Relaxed structures from a DFT study of pyridine adsorbed on Si(111), with one CH3 on each top Si atom

They can include metastable forms and reference structures, such as a clean host or a free molecule. Learned potentials proposed many of the starting structures, and made any amorphous part.

A slab (C14H41NSi54), relaxed in r2SCAN+rVV10 with the first 27 atoms held:
110
Lattice="11.531 0 0 -5.7655 9.9862 0 0 0 32" pbc="T T F"
H 1.919 1.111 5
H 5.762 1.111 5
H 9.606 1.111 5
H -0.003 4.44 5
H 3.841 4.44 5
H 7.684 4.44 5
H -1.925 7.769 5
H 1.919 7.769 5
H 5.762 7.769 5
Si 1.922 1.11 6.495
Si 5.766 1.11 6.495
Si 9.609 1.11 6.495
Si 0 4.438 6.495
Si 3.844 4.438 6.495
Si 7.687 4.438 6.495
Si -1.922 7.767 6.495
Si 1.922 7.767 6.495
Si 5.766 7.767 6.495
Si 0 0 7.28
Si 3.844 0 7.28
Si 7.687 0 7.28
Si -1.922 3.329 7.28
Si 1.922 3.329 7.28
Si 5.766 3.329 7.28
Si -3.844 6.657 7.28
Si 0 6.657 7.28
Si 3.844 6.657 7.28
Si 3.843 0 9.63
Si 7.687 0.001 9.63
Si 1.922 3.329 9.628
Si 5.766 3.329 9.63
Si 9.608 3.329 9.629
Si 0 6.658 9.629
Si 3.846 6.658 9.628
Si 7.685 6.659 9.628
Si 5.765 9.984 9.628
Si 0 2.216 10.409
Si 3.844 2.219 10.416
Si 7.688 2.219 10.418
Si -1.924 5.549 10.409
Si 1.925 5.549 10.408
Si 5.766 5.547 10.419
Si -3.843 8.877 10.416
Si 0 8.876 10.416
Si 3.843 8.876 10.416
Si -0.002 2.215 12.756
Si 3.844 2.218 12.767
Si 7.688 2.218 12.769
Si -1.926 5.547 12.756
Si 1.925 5.549 12.755
Si 5.767 5.544 12.771
Si -3.844 8.876 12.768
Si 0 8.876 12.767
Si 3.843 8.877 12.767
Si 0.001 4.438 13.526
Si 1.92 1.11 13.555
Si 5.766 1.109 13.558
Si 9.61 1.109 13.56
Si 3.842 4.437 13.558
Si 7.691 4.436 13.564
Si -1.921 7.763 13.556
Si 1.922 7.764 13.556
Si 5.765 7.765 13.557
C 0.002 4.448 15.422
C 1.915 1.122 15.463
C 5.766 1.111 15.465
C 9.614 1.112 15.464
C 3.835 4.441 15.466
C 7.699 4.447 15.47
C -1.921 7.761 15.465
C 1.919 7.759 15.464
C 5.766 7.771 15.464
H 0.9 1.013 15.849
H 2.319 2.061 15.846
H 0.628 3.648 15.821
H -1.005 4.306 15.816
H 0.383 5.394 15.809
H 8.098 5.39 15.848
H 2.52 0.304 15.861
H 6.371 0.291 15.856
H 10.231 0.298 15.852
H 4.753 0.998 15.854
H 8.605 0.985 15.86
H 6.176 2.045 15.855
H 10.006 2.05 15.862
H 4.439 3.62 15.858
H 8.311 3.64 15.877
H 2.82 4.329 15.855
H 6.687 4.33 15.864
H 4.244 5.375 15.854
H -1.324 6.934 15.855
H 2.522 6.936 15.852
H 6.371 6.951 15.856
H 0.905 7.645 15.851
H -2.936 7.656 15.853
H 4.753 7.658 15.855
H -1.506 8.692 15.855
H 2.328 8.692 15.857
H 6.173 8.706 15.851
H -0.291 1.549 18.386
C -0.198 2.622 18.528
N -1.336 3.317 18.499
H -2.185 5.186 18.633
H 1.943 2.58 18.722
C 1.053 3.198 18.715
C -1.247 4.638 18.664
C 1.13 4.574 18.881
C -0.046 5.311 18.857
H 2.087 5.063 19.021
H -0.038 6.388 18.977

A slab (C14H41NSi54), relaxed in r2SCAN+rVV10 with the first 27 atoms held:
110
Lattice="11.531 0 0 -5.7655 9.9862 0 0 0 32" pbc="T T F"
H 1.919 1.111 5
H 5.762 1.111 5
H 9.606 1.111 5
H -0.003 4.44 5
H 3.841 4.44 5
H 7.684 4.44 5
H -1.925 7.769 5
H 1.919 7.769 5
H 5.762 7.769 5
Si 1.922 1.11 6.495
Si 5.766 1.11 6.495
Si 9.609 1.11 6.495
Si 0 4.438 6.495
Si 3.844 4.438 6.495
Si 7.687 4.438 6.495
Si -1.922 7.767 6.495
Si 1.922 7.767 6.495
Si 5.766 7.767 6.495
Si 0 0 7.28
Si 3.844 0 7.28
Si 7.687 0 7.28
Si -1.922 3.329 7.28
Si 1.922 3.329 7.28
Si 5.766 3.329 7.28
Si -3.844 6.657 7.28
Si 0 6.657 7.28
Si 3.844 6.657 7.28
Si -0.001 0 9.63
Si 7.687 0.001 9.63
Si -1.923 3.329 9.63
Si 1.921 3.329 9.628
Si 5.766 3.329 9.628
Si -3.842 6.659 9.628
Si -0.002 6.659 9.628
Si 3.844 6.658 9.628
Si -1.922 9.985 9.628
Si 0 2.219 10.415
Si 3.844 2.217 10.409
Si 7.687 2.219 10.417
Si -1.921 5.548 10.416
Si 1.92 5.549 10.409
Si 5.769 5.549 10.409
Si -3.844 8.877 10.417
Si 0.001 8.877 10.417
Si 3.844 8.877 10.416
Si -0.001 2.218 12.766
Si 3.844 2.215 12.757
Si 7.685 2.219 12.768
Si -1.924 5.546 12.768
Si 1.92 5.548 12.756
Si 5.768 5.547 12.755
Si -3.845 8.876 12.768
Si 0.001 8.878 12.769
Si 3.843 8.876 12.767
Si 3.845 4.436 13.528
Si 1.923 1.111 13.556
Si 5.764 1.111 13.562
Si 9.608 1.109 13.556
Si 0.002 4.438 13.554
Si 7.685 4.438 13.56
Si -1.921 7.766 13.556
Si 1.922 7.763 13.557
Si 5.764 7.763 13.556
C 3.862 4.447 15.424
C 1.928 1.121 15.464
C 5.759 1.112 15.468
C 9.612 1.11 15.463
C 0.016 4.442 15.462
C 7.687 4.441 15.467
C -1.92 7.767 15.464
C 1.926 7.757 15.466
C 5.764 7.76 15.464
H 2.343 2.056 15.846
H 0.635 3.629 15.847
H 4.488 3.646 15.821
H 2.859 4.318 15.833
H 0.422 5.38 15.845
H 4.256 5.391 15.802
H 2.531 0.3 15.857
H 6.365 0.293 15.86
H 10.22 0.291 15.852
H 0.915 1.014 15.857
H 4.745 0.994 15.855
H 8.601 0.995 15.857
H 6.157 2.046 15.868
H 10.019 2.045 15.851
H 8.3 3.626 15.856
H -0.993 4.32 15.861
H 6.679 4.32 15.866
H 8.092 5.379 15.852
H -1.315 6.947 15.853
H 2.526 6.931 15.852
H 6.369 6.938 15.852
H 0.913 7.65 15.856
H 4.751 7.644 15.854
H -2.933 7.653 15.855
H -1.511 8.702 15.852
H 2.34 8.688 15.857
H 6.172 8.694 15.854
H 3.393 1.953 18.605
H 1.256 3.22 18.625
C 3.399 3.039 18.653
N 4.601 3.617 18.692
C 2.202 3.746 18.665
C 4.633 4.949 18.746
C 2.253 5.133 18.719
H 1.342 5.72 18.722
H 5.621 5.401 18.772
C 3.496 5.748 18.762
H 3.587 6.827 18.802

A slab (C14H41NSi54), relaxed in r2SCAN+rVV10 with the first 27 atoms held:
110
Lattice="11.531 0 0 -5.7655 9.9862 0 0 0 32" pbc="T T F"
H 1.919 1.111 5
H 5.762 1.111 5
H 9.606 1.111 5
H -0.003 4.44 5
H 3.841 4.44 5
H 7.684 4.44 5
H -1.925 7.769 5
H 1.919 7.769 5
H 5.762 7.769 5
Si 1.922 1.11 6.495
Si 5.766 1.11 6.495
Si 9.609 1.11 6.495
Si 0 4.438 6.495
Si 3.844 4.438 6.495
Si 7.687 4.438 6.495
Si -1.922 7.767 6.495
Si 1.922 7.767 6.495
Si 5.766 7.767 6.495
Si 0 0 7.28
Si 3.844 0 7.28
Si 7.687 0 7.28
Si -1.922 3.329 7.28
Si 1.922 3.329 7.28
Si 5.766 3.329 7.28
Si -3.844 6.657 7.28
Si 0 6.657 7.28
Si 3.844 6.657 7.28
Si 0.002 0.001 9.628
Si 3.841 0.001 9.628
Si 7.687 0.001 9.628
Si -1.922 3.329 9.63
Si 1.921 3.326 9.627
Si 5.765 3.329 9.63
Si -3.844 6.658 9.63
Si -0.001 6.657 9.628
Si 3.844 6.657 9.628
Si -0.001 2.219 10.418
Si 3.844 2.219 10.417
Si 7.688 2.219 10.416
Si -1.921 5.548 10.418
Si 1.922 5.543 10.407
Si 5.766 5.548 10.416
Si -3.843 8.876 10.418
Si -0.003 8.878 10.409
Si 3.847 8.878 10.407
Si -0.001 2.22 12.77
Si 3.844 2.219 12.769
Si 7.688 2.219 12.767
Si -1.92 5.548 12.769
Si 1.921 5.543 12.753
Si 5.766 5.548 12.767
Si -3.842 8.874 12.77
Si -0.004 8.877 12.755
Si 3.847 8.877 12.753
Si 1.923 7.765 13.521
Si 1.922 1.108 13.558
Si 5.767 1.106 13.555
Si 9.609 1.106 13.556
Si 0.002 4.439 13.561
Si 3.842 4.44 13.556
Si 7.689 4.438 13.558
Si -1.918 7.766 13.563
Si 5.764 7.767 13.557
C 1.928 7.752 15.416
C 1.923 1.111 15.465
C 5.772 1.1 15.463
C 9.604 1.093 15.464
C 0.006 4.441 15.468
C 3.84 4.447 15.464
C 7.689 4.439 15.464
C -1.911 7.778 15.469
C 5.758 7.771 15.466
H 6.371 0.271 15.848
H 10.213 0.274 15.85
H 8.59 0.966 15.85
H 2.555 6.944 15.796
H 0.923 7.606 15.813
H -1.511 8.72 15.848
H 2.313 8.69 15.819
H 2.526 0.289 15.856
H 0.91 1.001 15.855
H 4.759 0.993 15.855
H 2.334 2.045 15.853
H 6.189 2.03 15.854
H 10.003 2.028 15.863
H 0.619 3.626 15.855
H 4.443 3.626 15.857
H 8.295 3.62 15.854
H -1.006 4.315 15.859
H 2.825 4.338 15.853
H 6.676 4.323 15.854
H 0.4 5.379 15.865
H 4.249 5.382 15.851
H 8.096 5.373 15.855
H 6.359 6.95 15.859
H -1.296 6.973 15.876
H -2.922 7.66 15.863
H 4.743 7.665 15.854
H 6.17 8.705 15.853
H -0.331 9.184 18.475
H 7.538 0.507 18.645
N 0.582 7.343 18.58
C 0.626 8.676 18.57
H 1.689 5.612 18.689
C 1.745 6.698 18.689
C 1.802 9.41 18.665
C 2.975 7.336 18.791
C 3.004 8.724 18.777
H 3.943 9.26 18.845
H 3.887 6.757 18.871
